Relaxed structures from a DFT study of Hf on Mo's site at the ⟨100⟩ edge dislocation in Mo (Im-3m)

They can include metastable forms and reference structures, such as a clean host or a free molecule. Learned potentials proposed many of the starting structures, and made any amorphous part.

The defect in the dipole's cell (HfMo587), relaxed in PBEsol with the first 380 atoms held:
588
Lattice="33.1361 0 0 0.0801 30.9729 2.2131 0 0 8.8525" pbc="T T T"
Mo 2.434 0.115 2.214
Mo 15.677 0.063 2.215
Mo 5.752 0.269 2.214
Mo 12.323 0.321 2.215
Mo 9.05 0.395 2.215
Mo 17.471 2.063 2.214
Mo 3.99 2.324 2.214
Mo 14.122 2.3 2.215
Mo 7.349 2.524 2.214
Mo 10.694 2.629 2.215
Mo 15.973 4.303 2.215
Mo 5.458 4.538 2.214
Mo 12.685 4.525 2.216
Mo 8.857 4.796 2.215
Mo 11.289 6.626 2.218
Mo 14.548 6.554 2.215
Mo 6.757 6.777 2.215
Mo 13.34 8.846 2.216
Mo 7.712 9.121 2.216
Mo 10.466 9.086 2.216
Mo 14.979 11.032 2.215
Mo 12.019 11.245 2.215
Mo 6.087 11.284 2.215
Mo 9.059 11.44 2.216
Mo 16.539 13.212 2.215
Mo 13.554 13.409 2.215
Mo 4.524 13.46 2.214
Mo 7.526 13.598 2.215
Mo 10.556 13.59 2.215
Mo 18.055 15.391 2.215
Mo 2.993 15.645 2.214
Mo 15.066 15.583 2.214
Mo 6.005 15.781 2.215
Mo 9.036 15.83 2.215
Mo 12.066 15.757 2.214
Mo 19.566 17.566 2.213
Mo 1.456 17.835 2.215
Mo 16.581 17.763 2.214
Mo 13.58 17.935 2.214
Mo 4.477 17.969 2.215
Mo 10.555 18.044 2.214
Mo 7.514 18.054 2.215
Mo 24.062 19.534 2.213
Mo 21.101 19.73 2.213
Mo 27.034 19.691 2.214
Mo 18.141 19.942 2.214
Mo 30.007 19.87 2.215
Mo 33.016 20.023 2.215
Mo 15.141 20.119 2.214
Mo 2.918 20.157 2.215
Mo 12.102 20.246 2.214
Mo 5.977 20.26 2.215
Mo 9.043 20.297 2.214
Mo 22.655 21.888 2.212
Mo 25.409 21.853 2.213
Mo 28.334 22.049 2.214
Mo 19.781 22.128 2.212
Mo 31.36 22.201 2.214
Mo 1.3 22.333 2.214
Mo 16.776 22.287 2.213
Mo 4.4 22.446 2.214
Mo 13.705 22.431 2.213
Mo 7.506 22.517 2.214
Mo 10.61 22.515 2.213
Mo 26.363 24.197 2.214
Mo 21.832 24.349 2.211
Mo 18.573 24.421 2.213
Mo 29.548 24.352 2.214
Mo 32.73 24.48 2.214
Mo 2.761 24.602 2.214
Mo 15.397 24.58 2.213
Mo 5.925 24.702 2.214
Mo 9.081 24.747 2.214
Mo 12.236 24.702 2.214
Mo 24.264 26.178 2.214
Mo 20.435 26.449 2.213
Mo 27.663 26.436 2.214
Mo 30.955 26.588 2.214
Mo 1.064 26.721 2.214
Mo 17.148 26.671 2.214
Mo 4.29 26.847 2.214
Mo 13.915 26.841 2.214
Mo 7.504 26.938 2.214
Mo 10.705 26.945 2.214
Mo 22.427 28.345 2.214
Mo 25.771 28.451 2.214
Mo 29.13 28.65 2.214
Mo 18.998 28.674 2.214
Mo 32.45 28.802 2.214
Mo 2.599 28.945 2.214
Mo 15.65 28.911 2.214
Mo 5.874 29.08 2.214
Mo 12.366 29.101 2.214
Mo 9.124 29.161 2.214
Mo 20.797 30.653 2.214
Mo 17.444 30.911 2.214
Mo 4.091 0.192 4.427
Mo 13.983 0.196 4.428
Mo 7.407 0.346 4.428
Mo 10.68 0.395 4.428
Mo 15.801 2.174 4.428
Mo 5.661 2.414 4.427
Mo 12.339 2.514 4.428
Mo 9 2.595 4.428
Mo 14.342 4.405 4.428
Mo 7.144 4.661 4.428
Mo 10.455 4.899 4.429
Mo 16.128 6.475 4.428
Mo 12.932 6.615 4.43
Mo 5.148 6.69 4.428
Mo 8.415 6.878 4.427
Mo 14.824 8.769 4.429
Mo 11.86 8.926 4.429
Mo 6.259 9.002 4.428
Mo 9.098 9.301 4.43
Mo 16.474 10.94 4.428
Mo 13.495 11.123 4.428
Mo 4.602 11.191 4.428
Mo 7.555 11.398 4.428
Mo 10.557 11.389 4.429
Mo 15.046 13.31 4.428
Mo 6.022 13.54 4.428
Mo 12.062 13.508 4.428
Mo 9.043 13.622 4.428
Mo 16.56 15.487 4.427
Mo 4.498 15.715 4.428
Mo 13.567 15.676 4.427
Mo 7.518 15.821 4.428
Mo 10.553 15.811 4.428
Mo 21.059 17.467 4.427
Mo 18.075 17.664 4.427
Mo 33.089 17.759 4.428
Mo 2.965 17.906 4.428
Mo 15.084 17.856 4.427
Mo 5.994 18.022 4.428
Mo 12.071 18.002 4.427
Mo 9.035 18.062 4.428
Mo 22.563 19.585 4.426
Mo 25.565 19.577 4.427
Mo 28.519 19.783 4.427
Mo 19.626 19.851 4.427
Mo 31.508 19.949 4.428
Mo 16.647 20.034 4.427
Mo 1.396 20.094 4.428
Mo 4.446 20.214 4.428
Mo 13.624 20.189 4.427
Mo 7.51 20.289 4.427
Mo 10.575 20.283 4.427
Mo 24.022 21.673 4.425
Mo 21.261 22.048 4.425
Mo 26.861 21.973 4.427
Mo 29.839 22.131 4.427
Mo 18.297 22.206 4.426
Mo 32.895 22.269 4.428
Mo 2.85 22.392 4.428
Mo 15.249 22.365 4.427
Mo 5.954 22.488 4.427
Mo 9.06 22.527 4.427
Mo 12.161 22.481 4.427
Mo 24.705 24.096 4.428
Mo 27.972 24.284 4.427
Mo 20.189 24.36 4.425
Mo 31.15 24.417 4.427
Mo 1.182 24.542 4.427
Mo 16.993 24.499 4.427
Mo 13.82 24.648 4.426
Mo 4.346 24.657 4.427
Mo 7.506 24.734 4.427
Mo 10.661 24.736 4.427
Mo 22.665 26.076 4.426
Mo 25.977 26.314 4.427
Mo 29.329 26.518 4.427
Mo 18.779 26.569 4.427
Mo 32.583 26.655 4.427
Mo 2.68 26.786 4.427
Mo 15.537 26.76 4.427
Mo 5.898 26.898 4.427
Mo 12.31 26.905 4.427
Mo 9.107 26.956 4.427
Mo 24.12 28.38 4.427
Mo 20.781 28.46 4.426
Mo 27.459 28.56 4.428
Mo 30.798 28.727 4.428
Mo 17.319 28.801 4.427
Mo 0.96 28.874 4.427
Mo 4.24 29.016 4.427
Mo 14.005 29.014 4.428
Mo 7.503 29.132 4.427
Mo 10.745 29.151 4.428
Mo 19.138 30.778 4.427
Mo 2.434 0.115 6.641
Mo 15.677 0.063 6.641
Mo 5.753 0.269 6.64
Mo 12.323 0.321 6.641
Mo 9.05 0.395 6.641
Mo 17.471 2.063 6.641
Mo 3.99 2.324 6.64
Mo 14.122 2.3 6.641
Mo 7.349 2.524 6.641
Mo 10.694 2.629 6.641
Mo 15.973 4.303 6.641
Mo 5.458 4.538 6.64
Mo 12.685 4.525 6.642
Mo 8.857 4.797 6.641
Mo 11.289 6.626 6.643
Mo 14.548 6.554 6.642
Mo 6.757 6.777 6.641
Mo 13.34 8.846 6.643
Mo 7.712 9.121 6.642
Mo 10.466 9.086 6.643
Mo 14.979 11.032 6.641
Mo 12.019 11.245 6.641
Mo 6.087 11.284 6.641
Mo 9.059 11.44 6.642
Mo 16.539 13.212 6.641
Mo 13.554 13.409 6.641
Mo 4.524 13.46 6.64
Mo 7.526 13.598 6.641
Mo 10.556 13.59 6.641
Mo 18.055 15.391 6.641
Mo 2.993 15.645 6.641
Mo 15.066 15.583 6.64
Mo 6.005 15.781 6.641
Mo 9.036 15.83 6.641
Mo 12.066 15.757 6.641
Mo 19.566 17.566 6.64
Mo 1.456 17.835 6.641
Mo 16.581 17.763 6.64
Mo 13.58 17.935 6.64
Mo 4.477 17.969 6.641
Mo 10.555 18.044 6.64
Mo 7.514 18.054 6.641
Mo 24.062 19.534 6.639
Mo 21.101 19.73 6.64
Mo 27.034 19.691 6.64
Mo 18.141 19.942 6.64
Mo 30.007 19.87 6.641
Mo 33.016 20.023 6.641
Mo 15.141 20.119 6.64
Mo 2.918 20.157 6.641
Mo 12.102 20.246 6.64
Mo 5.977 20.26 6.641
Mo 9.043 20.297 6.64
Mo 22.655 21.888 6.638
Mo 25.409 21.853 6.639
Mo 28.334 22.049 6.641
Mo 19.781 22.128 6.638
Mo 31.36 22.201 6.641
Mo 1.3 22.333 6.641
Mo 16.776 22.287 6.639
Mo 4.4 22.446 6.641
Mo 13.705 22.431 6.64
Mo 7.506 22.517 6.64
Mo 10.61 22.515 6.64
Mo 26.363 24.197 6.64
Mo 21.832 24.348 6.638
Mo 18.573 24.421 6.639
Mo 29.548 24.352 6.64
Mo 32.73 24.48 6.64
Mo 2.761 24.602 6.641
Mo 15.397 24.58 6.64
Mo 5.925 24.702 6.64
Mo 9.081 24.747 6.64
Mo 12.236 24.702 6.64
Mo 24.264 26.178 6.64
Mo 20.435 26.449 6.639
Mo 27.662 26.436 6.641
Mo 30.955 26.588 6.64
Mo 1.064 26.721 6.64
Mo 17.148 26.671 6.64
Mo 4.29 26.847 6.64
Mo 13.915 26.841 6.64
Mo 7.504 26.938 6.64
Mo 10.705 26.945 6.64
Mo 22.427 28.345 6.64
Mo 25.771 28.451 6.64
Mo 29.13 28.65 6.641
Mo 18.998 28.674 6.64
Mo 32.45 28.802 6.641
Mo 2.599 28.945 6.64
Mo 15.65 28.911 6.64
Mo 5.874 29.08 6.64
Mo 12.366 29.101 6.641
Mo 9.124 29.161 6.64
Mo 20.797 30.653 6.64
Mo 17.444 30.911 6.64
Mo 4.091 0.192 8.854
Mo 13.983 0.196 8.854
Mo 7.407 0.346 8.854
Mo 10.68 0.395 8.855
Mo 15.801 2.174 8.855
Mo 5.661 2.414 8.854
Mo 12.339 2.514 8.855
Mo 9 2.595 8.855
Mo 14.341 4.405 8.855
Mo 7.144 4.661 8.855
Mo 10.456 4.897 8.856
Mo 16.128 6.475 8.855
Mo 12.932 6.615 8.857
Mo 5.148 6.69 8.855
Mo 8.415 6.878 8.854
Mo 14.824 8.769 8.856
Mo 11.86 8.926 8.856
Mo 6.259 9.002 8.855
Mo 9.098 9.301 8.856
Mo 16.474 10.94 8.855
Mo 13.495 11.123 8.855
Mo 4.602 11.192 8.854
Mo 7.555 11.398 8.854
Mo 10.557 11.389 8.855
Mo 15.046 13.31 8.855
Mo 6.022 13.54 8.855
Mo 12.062 13.508 8.855
Mo 9.043 13.622 8.855
Mo 16.56 15.487 8.854
Mo 4.498 15.715 8.855
Mo 13.567 15.676 8.854
Mo 7.518 15.821 8.855
Mo 10.553 15.811 8.854
Mo 21.059 17.467 8.853
Mo 18.075 17.664 8.854
Mo 33.089 17.759 8.855
Mo 2.965 17.906 8.854
Mo 15.084 17.856 8.854
Mo 5.994 18.022 8.855
Mo 12.071 18.002 8.854
Mo 9.035 18.062 8.854
Mo 22.563 19.585 8.853
Mo 25.565 19.577 8.854
Mo 28.519 19.783 8.854
Mo 19.626 19.851 8.853
Mo 31.508 19.949 8.854
Mo 16.647 20.034 8.854
Mo 1.396 20.094 8.855
Mo 4.446 20.214 8.854
Mo 13.624 20.189 8.854
Mo 7.51 20.289 8.854
Mo 10.575 20.283 8.854
Mo 24.022 21.673 8.852
Mo 21.261 22.048 8.852
Mo 26.862 21.973 8.853
Mo 29.839 22.131 8.854
Mo 18.297 22.206 8.853
Mo 32.895 22.269 8.854
Mo 2.85 22.392 8.854
Mo 15.249 22.365 8.853
Mo 5.954 22.488 8.854
Mo 9.06 22.527 8.854
Mo 12.161 22.481 8.854
Mo 24.705 24.096 8.854
Mo 27.972 24.284 8.854
Mo 20.189 24.36 8.852
Mo 31.15 24.417 8.854
Mo 1.182 24.542 8.854
Mo 16.992 24.499 8.854
Mo 13.82 24.648 8.853
Mo 4.346 24.657 8.854
Mo 7.506 24.734 8.854
Mo 10.661 24.736 8.853
Mo 22.666 26.076 8.853
Mo 25.977 26.314 8.854
Mo 29.329 26.518 8.854
Mo 18.779 26.569 8.853
Mo 32.583 26.655 8.854
Mo 2.68 26.786 8.854
Mo 15.537 26.76 8.854
Mo 5.898 26.898 8.854
Mo 12.31 26.905 8.854
Mo 9.107 26.956 8.854
Mo 24.121 28.38 8.854
Mo 20.781 28.46 8.853
Mo 27.459 28.56 8.855
Mo 30.798 28.727 8.854
Mo 17.319 28.801 8.854
Mo 0.96 28.874 8.854
Mo 4.24 29.016 8.854
Mo 14.005 29.014 8.854
Mo 7.503 29.132 8.854
Mo 10.745 29.151 8.854
Mo 19.138 30.778 8.854
Mo 23.995 1.812 2.216
Mo 20.753 1.872 2.214
Mo 27.247 1.888 2.215
Mo 30.524 2.027 2.216
Mo 0.672 2.171 2.214
Mo 22.414 4.027 2.216
Mo 25.615 4.024 2.21
Mo 19.204 4.132 2.215
Mo 28.832 4.117 2.21
Mo 32.058 4.251 2.215
Mo 2.167 4.385 2.215
Mo 24.032 6.223 2.211
Mo 20.88 6.271 2.216
Mo 27.195 6.262 2.209
Mo 17.722 6.394 2.215
Mo 30.367 6.369 2.209
Mo 0.394 6.493 2.215
Mo 3.574 6.622 2.214
Mo 19.41 8.543 2.216
Mo 22.498 8.459 2.22
Mo 25.588 8.457 2.178
Mo 28.748 8.531 2.178
Mo 31.833 8.643 2.218
Mo 16.342 8.687 2.215
Mo 1.766 8.773 2.214
Mo 4.789 8.926 2.213
Mo 21.014 10.729 2.216
Mo 24.072 10.682 2.21
Mo 27.144 10.727 2.21
Mo 30.209 10.823 2.209
Mo 17.978 10.856 2.215
Mo 0.108 10.953 2.214
Mo 3.115 11.105 2.213
Mo 22.564 12.932 2.215
Mo 25.606 12.932 2.21
Mo 19.539 13.041 2.215
Mo 28.645 13.018 2.209
Mo 31.666 13.141 2.215
Mo 1.533 13.296 2.215
Mo 24.083 15.146 2.216
Mo 21.054 15.219 2.214
Mo 27.115 15.2 2.214
Mo 30.129 15.331 2.216
Mo 33.129 15.488 2.215
Mo 22.563 17.387 2.213
Mo 25.593 17.379 2.214
Mo 28.597 17.517 2.215
Mo 31.59 17.682 2.215
Mo 24.07 30.579 2.214
Mo 27.368 30.702 2.215
Mo 30.688 30.858 2.215
Mo 0.778 0.037 4.427
Mo 22.372 1.819 4.428
Mo 25.616 1.839 4.428
Mo 19.113 1.96 4.427
Mo 28.882 1.955 4.428
Mo 32.166 2.095 4.428
Mo 2.325 2.245 4.427
Mo 24.015 4.019 4.428
Mo 20.811 4.067 4.428
Mo 27.222 4.065 4.428
Mo 17.583 4.214 4.428
Mo 30.439 4.189 4.428
Mo 0.537 4.317 4.428
Mo 3.791 4.456 4.427
Mo 22.447 6.236 4.429
Mo 25.586 6.202 4.429
Mo 19.297 6.325 4.429
Mo 28.806 6.279 4.428
Mo 31.951 6.43 4.428
Mo 1.974 6.556 4.428
Mo 24.048 8.446 4.428
Mo 20.953 8.493 4.429
Hf 27.167 8.484 4.429
Mo 17.87 8.609 4.429
Mo 30.283 8.584 4.427
Mo 0.232 8.705 4.428
Mo 3.283 8.843 4.428
Mo 22.535 10.694 4.428
Mo 25.587 10.727 4.428
Mo 19.492 10.787 4.428
Mo 28.697 10.802 4.428
Mo 31.737 10.884 4.428
Mo 1.617 11.027 4.428
Mo 24.086 12.911 4.428
Mo 21.05 12.973 4.428
Mo 27.127 12.966 4.428
Mo 18.036 13.118 4.428
Mo 30.155 13.066 4.428
Mo 0.031 13.216 4.427
Mo 3.028 13.378 4.427
Mo 22.564 15.168 4.427
Mo 25.601 15.157 4.427
Mo 19.552 15.3 4.428
Mo 28.623 15.263 4.427
Mo 31.63 15.411 4.428
Mo 1.494 15.568 4.428
Mo 24.077 17.355 4.427
Mo 27.098 17.437 4.427
Mo 30.093 17.598 4.428
Mo 22.439 30.576 4.427
Mo 25.712 30.625 4.428
Mo 29.031 30.779 4.428
Mo 32.345 30.933 4.427
Mo 23.995 1.812 6.639
Mo 20.753 1.872 6.641
Mo 27.247 1.888 6.641
Mo 30.523 2.027 6.639
Mo 0.672 2.171 6.641
Mo 22.414 4.027 6.641
Mo 25.615 4.024 6.646
Mo 19.204 4.132 6.641
Mo 28.832 4.117 6.646
Mo 32.058 4.251 6.641
Mo 2.167 4.385 6.641
Mo 24.032 6.222 6.647
Mo 20.88 6.271 6.641
Mo 27.195 6.262 6.648
Mo 17.722 6.394 6.642
Mo 30.367 6.368 6.646
Mo 0.394 6.493 6.641
Mo 3.574 6.622 6.641
Mo 19.41 8.543 6.642
Mo 22.498 8.459 6.639
Mo 31.833 8.642 6.638
Mo 16.342 8.687 6.643
Mo 1.766 8.773 6.641
Mo 4.789 8.926 6.641
Mo 21.014 10.729 6.641
Mo 24.072 10.682 6.646
Mo 27.145 10.727 6.646
Mo 30.209 10.823 6.646
Mo 17.979 10.856 6.642
Mo 0.108 10.953 6.64
Mo 3.115 11.105 6.641
Mo 22.564 12.932 6.64
Mo 25.606 12.932 6.646
Mo 19.539 13.041 6.641
Mo 28.645 13.018 6.646
Mo 31.666 13.141 6.64
Mo 1.533 13.296 6.64
Mo 24.083 15.146 6.639
Mo 21.054 15.218 6.641
Mo 27.115 15.2 6.64
Mo 30.129 15.331 6.639
Mo 33.129 15.488 6.641
Mo 22.564 17.387 6.64
Mo 25.593 17.379 6.64
Mo 28.597 17.517 6.641
Mo 31.59 17.682 6.641
Mo 24.07 30.578 6.641
Mo 27.368 30.703 6.641
Mo 30.688 30.857 6.641
Mo 25.588 8.457 6.68
Mo 28.747 8.531 6.679
Mo 0.779 0.037 8.854
Mo 22.373 1.821 8.854
Mo 25.615 1.835 8.854
Mo 19.114 1.96 8.854
Mo 28.883 1.951 8.854
Mo 32.164 2.097 8.854
Mo 2.323 2.246 8.854
Mo 24.011 4.012 8.855
Mo 20.809 4.067 8.854
Mo 27.222 4.066 8.855
Mo 17.583 4.214 8.854
Mo 30.443 4.183 8.854
Mo 0.54 4.318 8.854
Mo 3.792 4.456 8.854
Mo 22.457 6.237 8.856
Mo 25.614 6.224 8.855
Mo 19.298 6.325 8.855
Mo 28.775 6.303 8.854
Mo 31.94 6.431 8.855
Mo 1.974 6.556 8.854
Mo 24.063 8.446 8.856
Mo 20.961 8.493 8.855
Mo 27.167 8.487 8.855
Mo 17.871 8.609 8.855
Mo 30.269 8.583 8.854
Mo 0.225 8.705 8.854
Mo 3.282 8.844 8.854
Mo 22.544 10.691 8.855
Mo 25.611 10.7 8.855
Mo 19.494 10.787 8.855
Mo 28.676 10.777 8.854
Mo 31.727 10.881 8.854
Mo 1.615 11.027 8.854
Mo 24.083 12.917 8.854
Mo 21.048 12.974 8.854
Mo 27.127 12.964 8.854
Mo 18.035 13.119 8.854
Mo 30.159 13.073 8.854
Mo 0.033 13.218 8.853
Mo 3.029 13.379 8.853
Mo 22.566 15.166 8.854
Mo 25.601 15.16 8.854
Mo 19.553 15.299 8.854
Mo 28.624 15.267 8.854
Mo 31.63 15.41 8.854
Mo 1.493 15.568 8.854
Mo 24.077 17.354 8.853
Mo 27.098 17.438 8.853
Mo 30.093 17.598 8.855
Mo 22.439 30.576 8.854
Mo 25.713 30.625 8.853
Mo 29.031 30.779 8.854
Mo 32.345 30.934 8.855

The defect in the perfect supercell (HfMo251), relaxed in PBEsol with the first 46 atoms held:
252
Lattice="21.9088 0 0 10.9544 19.9182 0 0 0 8.8525" pbc="T T T"
Mo 10.954 2.213 0
Mo 10.954 6.639 0
Mo 9.39 8.853 0
Mo 12.519 8.853 0
Mo 15.649 8.853 0
Mo 20.344 11.066 0
Mo 23.474 11.066 0
Mo 26.604 11.066 0
Mo 21.909 13.279 0
Mo 21.909 17.705 0
Mo 10.954 0 2.213
Mo 10.954 4.426 2.213
Mo 9.39 6.639 2.213
Mo 12.519 6.639 2.213
Mo 7.825 8.853 2.213
Mo 10.954 8.853 2.213
Mo 14.084 8.853 2.213
Mo 18.779 11.066 2.213
Mo 21.909 11.066 2.213
Mo 25.039 11.066 2.213
Mo 20.344 13.279 2.213
Mo 23.474 13.279 2.213
Mo 21.909 15.492 2.213
Mo 10.954 2.213 4.426
Mo 10.954 6.639 4.426
Mo 9.39 8.853 4.426
Mo 12.519 8.853 4.426
Mo 15.649 8.853 4.426
Mo 20.344 11.066 4.426
Mo 23.474 11.066 4.426
Mo 26.604 11.066 4.426
Mo 21.909 13.279 4.426
Mo 21.909 17.705 4.426
Mo 10.954 0 6.639
Mo 10.954 4.426 6.639
Mo 9.39 6.639 6.639
Mo 12.519 6.639 6.639
Mo 7.825 8.853 6.639
Mo 10.954 8.853 6.639
Mo 14.084 8.853 6.639
Mo 18.779 11.066 6.639
Mo 21.909 11.066 6.639
Mo 25.039 11.066 6.639
Mo 20.344 13.279 6.639
Mo 23.474 13.279 6.639
Mo 21.909 15.492 6.639
Hf 0 0 -0.001
Mo 3.143 0.001 0
Mo 6.266 0 0
Mo 9.39 0 0
Mo 12.518 0 -0.001
Mo 18.766 0 -0.001
Mo 4.707 2.216 0
Mo 7.828 2.215 0
Mo 14.081 2.215 -0.001
Mo 17.202 2.216 -0.001
Mo 1.593 2.252 0
Mo 3.129 4.426 0
Mo 6.259 4.428 0
Mo 9.389 4.427 0
Mo 12.519 4.427 0
Mo 15.649 4.428 -0.001
Mo 18.779 4.426 -0.001
Mo 21.909 4.438 -0.001
Mo 4.698 6.644 0
Mo 7.827 6.641 0
Mo 14.082 6.641 0
Mo 17.211 6.644 -0.001
Mo 20.343 6.644 -0.001
Mo 23.474 6.644 0
Mo 6.26 8.852 0
Mo 18.778 8.855 0
Mo 21.909 8.855 0
Mo 25.039 8.854 0
Mo 7.824 11.065 0
Mo 10.955 11.064 -0.001
Mo 14.085 11.065 0
Mo 17.214 11.067 0
Mo 9.389 13.276 0
Mo 12.52 13.275 0
Mo 15.652 13.275 0
Mo 18.781 13.278 0
Mo 25.037 13.277 0
Mo 28.166 13.274 0
Mo 10.954 15.481 0
Mo 14.084 15.494 0
Mo 17.214 15.491 0
Mo 20.344 15.492 0
Mo 23.474 15.492 0
Mo 26.604 15.491 0
Mo 12.547 17.667 0
Mo 15.661 17.703 -0.001
Mo 18.782 17.704 0
Mo 25.035 17.704 0
Mo 28.156 17.703 -0.001
Mo 31.27 17.667 -0.001
Mo 1.591 0.001 2.25
Mo 4.708 0.001 2.209
Mo 7.83 0 2.213
Mo 14.079 0 2.213
Mo 17.201 0 2.21
Mo 20.315 0 2.25
Mo 3.136 2.218 2.218
Mo 6.263 2.215 2.213
Mo 9.39 2.214 2.214
Mo 12.518 2.214 2.213
Mo 15.645 2.215 2.212
Mo 18.771 2.218 2.217
Mo 21.909 2.224 2.218
Mo 4.697 4.429 2.213
Mo 7.826 4.428 2.213
Mo 14.083 4.427 2.212
Mo 17.212 4.429 2.212
Mo 20.343 4.438 2.217
Mo 23.475 4.438 2.217
Mo 6.261 6.64 2.213
Mo 15.648 6.641 2.213
Mo 18.778 6.641 2.211
Mo 21.909 6.645 2.213
Mo 25.04 6.641 2.212
Mo 17.213 8.856 2.213
Mo 20.343 8.856 2.213
Mo 23.475 8.856 2.213
Mo 26.605 8.855 2.213
Mo 6.259 11.063 2.213
Mo 9.389 11.063 2.213
Mo 12.52 11.063 2.213
Mo 15.65 11.064 2.213
Mo 7.823 13.278 2.211
Mo 10.955 13.274 2.213
Mo 14.085 13.278 2.211
Mo 17.215 13.279 2.213
Mo 26.603 13.278 2.213
Mo 9.388 15.481 2.217
Mo 12.52 15.48 2.218
Mo 15.651 15.49 2.213
Mo 18.78 15.491 2.213
Mo 25.037 15.491 2.213
Mo 28.166 15.489 2.212
Mo 10.954 17.694 2.218
Mo 14.091 17.701 2.218
Mo 17.217 17.704 2.213
Mo 20.345 17.704 2.214
Mo 23.473 17.704 2.213
Mo 26.6 17.704 2.212
Mo 29.726 17.7 2.217
Mo 0 0 4.426
Mo 3.128 0.001 4.427
Mo 6.259 0 4.426
Mo 9.39 0 4.426
Mo 12.518 0 4.426
Mo 15.649 0 4.425
Mo 18.781 -0.001 4.425
Mo 1.565 2.23 4.426
Mo 4.697 2.215 4.426
Mo 7.827 2.214 4.426
Mo 14.082 2.214 4.426
Mo 17.212 2.214 4.426
Mo 20.343 2.229 4.425
Mo 3.132 4.432 4.426
Mo 6.262 4.428 4.426
Mo 9.39 4.427 4.426
Mo 12.518 4.427 4.426
Mo 15.647 4.428 4.426
Mo 18.777 4.431 4.425
Mo 21.908 4.437 4.426
Mo 4.697 6.643 4.426
Mo 7.825 6.64 4.426
Mo 14.084 6.64 4.426
Mo 17.213 6.643 4.426
Mo 20.343 6.647 4.425
Mo 23.475 6.647 4.426
Mo 6.261 8.852 4.426
Mo 18.778 8.854 4.426
Mo 21.909 8.856 4.426
Mo 25.039 8.854 4.426
Mo 7.824 11.065 4.426
Mo 10.955 11.063 4.426
Mo 14.085 11.065 4.426
Mo 17.215 11.067 4.426
Mo 9.388 13.272 4.426
Mo 12.52 13.272 4.426
Mo 15.65 13.276 4.426
Mo 18.78 13.279 4.426
Mo 25.038 13.279 4.426
Mo 28.167 13.276 4.426
Mo 10.955 15.482 4.426
Mo 14.086 15.488 4.426
Mo 17.216 15.491 4.426
Mo 20.345 15.492 4.426
Mo 23.473 15.492 4.426
Mo 26.602 15.49 4.425
Mo 29.731 15.488 4.426
Mo 12.52 17.69 4.426
Mo 15.651 17.705 4.426
Mo 18.781 17.705 4.426
Mo 25.036 17.704 4.426
Mo 28.166 17.704 4.425
Mo 31.297 17.689 4.426
Mo 1.594 0.001 6.602
Mo 4.708 0 6.642
Mo 7.829 0 6.639
Mo 14.079 0 6.639
Mo 17.201 0 6.642
Mo 20.317 0 6.601
Mo 3.137 2.219 6.634
Mo 6.263 2.215 6.64
Mo 9.39 2.214 6.639
Mo 12.518 2.214 6.638
Mo 15.646 2.215 6.639
Mo 18.772 2.218 6.633
Mo 21.909 2.225 6.633
Mo 4.697 4.429 6.64
Mo 7.826 4.428 6.639
Mo 14.083 4.427 6.639
Mo 17.212 4.429 6.639
Mo 20.343 4.439 6.634
Mo 23.476 4.438 6.635
Mo 6.261 6.641 6.639
Mo 15.648 6.641 6.639
Mo 18.777 6.641 6.641
Mo 21.909 6.645 6.639
Mo 25.04 6.641 6.641
Mo 17.213 8.856 6.639
Mo 20.343 8.856 6.639
Mo 23.475 8.856 6.639
Mo 26.605 8.856 6.639
Mo 6.259 11.063 6.639
Mo 9.389 11.063 6.639
Mo 12.52 11.063 6.639
Mo 15.65 11.064 6.639
Mo 7.824 13.278 6.64
Mo 10.955 13.274 6.639
Mo 14.085 13.278 6.641
Mo 17.215 13.279 6.639
Mo 26.603 13.278 6.639
Mo 9.388 15.481 6.634
Mo 12.52 15.481 6.635
Mo 15.651 15.49 6.639
Mo 18.78 15.491 6.639
Mo 25.037 15.491 6.639
Mo 28.166 15.49 6.639
Mo 10.954 17.695 6.634
Mo 14.092 17.701 6.634
Mo 17.218 17.704 6.64
Mo 20.345 17.705 6.639
Mo 23.473 17.704 6.638
Mo 26.6 17.704 6.638
Mo 29.727 17.701 6.633
Mo 15.642 0 8.851
Mo 20.316 2.253 8.852
Mo 29.734 15.494 8.851
